Relaxed surfaces of Au2TeS (Cm)

Miller indices refer to the conventional cell with roughly a = 9.4 Å, b = 3.8 Å, c = 6.5 Å, beta = 103.9°. A slab's termination, or an adsorbate's site, needn't be the most stable one. Unless it was free, the lattice is the bulk crystal's, which may come from another functional.

A (100) slab (8 Au, 4 S and 4 Te atoms), relaxed in r2SCAN+rVV10 with the first 6 atoms held:
16
Lattice="3.7522 0 0 0 6.4249 0 0 0 28.8481" pbc="T T F"
Au 1.876 3.427 12.511
Au 0 6.418 12.517
S 1.876 5.423 13.708
Te 0 2.412 15.141
Au 1.876 1.17 16.522
Au 0 4.603 16.516
Te 0 0.099 7.058
Au 1.876 5.275 8.431
Au 0 2.259 8.461
S 0 4.268 9.616
Te 1.876 1.237 11.138
S 0 0.173 17.705
Te 1.876 3.576 19.233
Au 1.876 5.791 20.516
Au 0 2.336 20.595
S 1.876 1.318 21.743
